Relaxed structures: R-3m CaCN2(01-12) on Fddd BaAu2P4(001)

3 cells of CaCN2(01-12) on 2 of BaAu2P4(001), with [20-2-1] along [100]; the film is strained by +1.1% and −3.1% in the plane and +1.5% along its normal. The learned potential PET-MAD placed the film on the substrate, for up to three pairs of terminations. DFT then relaxed up to 6 Å on each side of the interface, with the rest of the substrate held and the rest of the film rigid, and the same atoms of each slab alone.

The interface (20 Au, 10 Ba, 21 C, 21 Ca, 42 N and 40 P atoms), relaxed in r2SCAN+rVV10:
154
Lattice="-3.8524 5.2573 0 -7.1747 -5.2573 0 0 0 60.48" pbc="T T F"
Au -11.014 -0.011 7.02
Au -5.5 -0.011 7.02
P -7.302 -2.954 7.224
P -5.344 -2.332 7.202
P -5.641 2.303 7.224
P -3.683 2.925 7.202
Ba -8.258 -0.003 8.814
Ba -2.744 -0.003 8.814
P -6.936 -3.549 10.567
P -5.746 -1.706 10.567
P -5.275 1.708 10.567
P -4.085 3.551 10.567
Au -9.098 -2.628 10.717
Au -7.436 2.629 10.717
Au -8.27 0 12.423
Au -2.757 0 12.423
P -6.584 -4.333 12.604
P -6.104 -0.924 12.604
P -4.923 0.924 12.604
P -4.443 4.333 12.604
Ba -3.587 -2.629 14.315
Ba -1.926 2.629 14.315
P -6.573 -0.285 16.026
P -1.059 -0.285 16.026
P -9.968 0.285 16.026
P -4.454 0.285 16.026
Au -6.344 -2.629 16.207
Au -4.683 2.629 16.207
Au -3.587 -2.629 17.889
Au -1.926 2.629 17.889
P -9.329 -0.285 18.07
P -3.816 -0.285 18.07
P -7.211 0.285 18.07
P -1.698 0.285 18.07
Ba -6.344 -2.629 19.781
Ba -4.683 2.629 19.781
P -8.861 -0.924 21.492
P -3.348 -0.924 21.492
P -7.679 0.924 21.492
P -2.166 0.924 21.492
Au -5.514 0 21.673
Au 0 0 21.673
Au -6.344 -2.629 23.354
Au -4.683 2.629 23.354
P -8.51 -1.705 23.535
P -2.996 -1.705 23.535
P -8.031 1.704 23.535
P -2.517 1.704 23.535
Ba -5.514 0 25.246
Ba 0 0 25.246
P -4.647 -2.914 26.958
P -8.042 -2.344 26.958
P -2.985 2.344 26.958
P -6.381 2.914 26.958
Au -8.27 0 27.138
Au -2.757 0 27.138
Au -5.462 -0.041 28.827
Au -0.039 0.051 28.814
P -7.415 -2.887 29.007
P -5.27 -2.378 29.024
P -5.803 2.276 28.977
P -3.739 2.981 29.008
Ba -8.216 -0.092 30.748
Ba -2.718 -0.408 30.792
P -3.654 2.951 31.437
Au -8.655 -3.043 32.068
P -4.829 1.387 32.297
Au -7.026 2.258 32.544
P -6.557 -3.959 32.573
P -5.411 -2.109 32.754
N -5.514 -1.727 34.572
N -9.154 -1.679 34.958
C -5.638 -0.609 35.123
N -5.814 3.524 35.078
Ca -3.881 2.162 35.174
Ca -7.436 -3.276 35.274
C -9.28 -0.565 35.426
C -2.057 -0.574 35.433
Ca -7.601 2.041 35.432
N -5.763 0.419 35.739
N -2.15 0.601 35.8
N -9.406 0.567 35.909
N -7.377 -2.841 37.7
N -3.947 2.412 37.672
N -7.593 2.392 37.781
C -7.48 -1.746 38.239
Ca -5.742 0.884 38.25
Ca -2.09 0.923 38.212
C -4.044 3.506 38.219
C -3.828 -1.746 38.278
Ca -9.45 0.856 38.27
N -7.579 -0.646 38.78
N -3.921 -0.629 38.773
N -4.139 4.601 38.769
N -5.592 -3.993 40.661
N -5.769 1.264 40.661
N -2.093 1.264 40.661
C -5.667 -2.886 41.187
Ca -7.593 -0.258 41.187
Ca -3.918 -0.258 41.187
C -5.844 2.371 41.187
C -2.168 2.371 41.187
Ca -4.094 5 41.187
N -9.418 -1.779 41.713
N -5.742 -1.779 41.713
N -5.919 3.479 41.713
N -7.566 0.042 43.623
N -3.89 0.042 43.623
N -0.214 0.042 43.623
C -7.464 -4.108 44.15
Ca -9.39 -1.479 44.15
Ca -5.714 -1.479 44.15
Ca -2.039 -1.479 44.15
C -7.641 1.15 44.15
C -3.965 1.15 44.15
N -7.539 -3 44.676
N -7.716 2.257 44.676
N -4.04 2.257 44.676
N -9.363 -1.179 46.586
N -5.687 -1.179 46.586
N -2.011 -1.179 46.586
Ca -7.511 -2.701 47.112
Ca -3.835 -2.701 47.112
C -9.438 -0.072 47.112
C -5.762 -0.072 47.112
C -2.086 -0.072 47.112
Ca -4.012 2.556 47.112
N -9.512 1.035 47.639
N -5.837 1.035 47.639
N -2.161 1.035 47.639
N -7.503 -2.31 49.53
N -3.827 -2.31 49.53
N -4.004 2.947 49.53
Ca -5.669 -3.83 50.085
C -7.596 -1.206 50.05
C -3.92 -1.206 50.05
Ca -5.845 1.427 50.085
Ca -2.17 1.427 50.085
C -4.097 4.051 50.05
N -7.69 -0.102 50.57
N -4.014 -0.102 50.57
N -0.338 -0.102 50.57
N -5.67 -3.535 52.568
N -5.846 1.722 52.568
N -2.171 1.722 52.568
C -5.763 -2.388 53.026
Ca -7.688 0.172 52.954
Ca -4.013 0.172 52.954
Ca -0.337 0.172 52.954
C -5.939 2.869 53.026
C -2.264 2.869 53.026
N -9.531 -1.259 53.466
N -5.856 -1.258 53.466
N -2.18 -1.259 53.466

The strained slab of R-3m CaCN2(01-12) alone (21 C, 21 Ca and 42 N atoms), relaxed in r2SCAN+rVV10:
84
Lattice="-3.8524 5.2573 0 -7.1747 -5.2573 0 0 0 32" pbc="T T F"
N -9.244 -1.739 6.731
N -5.568 -1.739 6.731
N -5.745 3.518 6.731
Ca -7.412 -3.164 7.213
C -9.337 -0.606 7.169
C -5.662 -0.606 7.169
C -1.986 -0.606 7.17
Ca -7.588 2.093 7.213
Ca -3.913 2.093 7.214
N -9.433 0.546 7.615
N -5.757 0.546 7.615
N -2.081 0.546 7.615
N -7.41 -2.893 9.592
N -7.587 2.364 9.592
N -3.911 2.364 9.592
C -7.506 -1.786 10.112
C -3.83 -1.786 10.112
Ca -9.432 0.836 10.076
Ca -5.757 0.836 10.076
Ca -2.081 0.836 10.076
C -4.007 3.471 10.112
N -7.601 -0.679 10.63
N -3.925 -0.679 10.629
N -4.102 4.579 10.629
N -5.589 -4.021 12.513
N -5.765 1.237 12.513
N -2.09 1.237 12.513
C -5.664 -2.913 13.04
Ca -7.59 -0.285 13.04
Ca -3.914 -0.285 13.04
C -5.84 2.344 13.04
C -2.165 2.344 13.04
Ca -4.09 4.973 13.04
N -9.414 -1.806 13.566
N -5.738 -1.806 13.566
N -5.915 3.452 13.566
N -7.562 0.015 15.476
N -3.886 0.015 15.476
N -0.211 0.015 15.476
C -7.46 -4.135 16.002
Ca -9.386 -1.506 16.002
Ca -5.711 -1.506 16.002
C -7.637 1.123 16.002
C -3.961 1.123 16.002
Ca -5.887 3.751 16.002
N -7.535 -3.027 16.529
N -7.712 2.23 16.529
N -4.036 2.23 16.529
N -9.359 -1.207 18.439
N -5.683 -1.206 18.439
N -2.007 -1.206 18.439
Ca -7.507 -2.728 18.965
Ca -3.832 -2.728 18.965
C -9.434 -0.099 18.965
C -5.758 -0.099 18.965
C -2.083 -0.099 18.965
Ca -4.008 2.529 18.965
N -9.508 1.008 19.491
N -5.833 1.008 19.491
N -2.157 1.008 19.491
N -7.499 -2.337 21.383
N -3.823 -2.337 21.383
N -4 2.92 21.383
Ca -5.665 -3.857 21.938
C -7.592 -1.233 21.903
C -3.916 -1.233 21.903
Ca -5.841 1.4 21.938
Ca -2.166 1.4 21.938
C -4.093 4.024 21.903
N -7.686 -0.129 22.423
N -4.01 -0.129 22.423
N -0.335 -0.129 22.423
N -5.666 -3.562 24.421
N -5.843 1.695 24.421
N -2.167 1.695 24.421
Ca -7.684 0.145 24.807
Ca -4.009 0.145 24.807
Ca -0.333 0.145 24.807
C -5.759 -2.415 24.879
C -5.936 2.842 24.879
C -2.26 2.842 24.879
N -9.528 -1.286 25.318
N -5.852 -1.286 25.318
N -2.176 -1.286 25.318
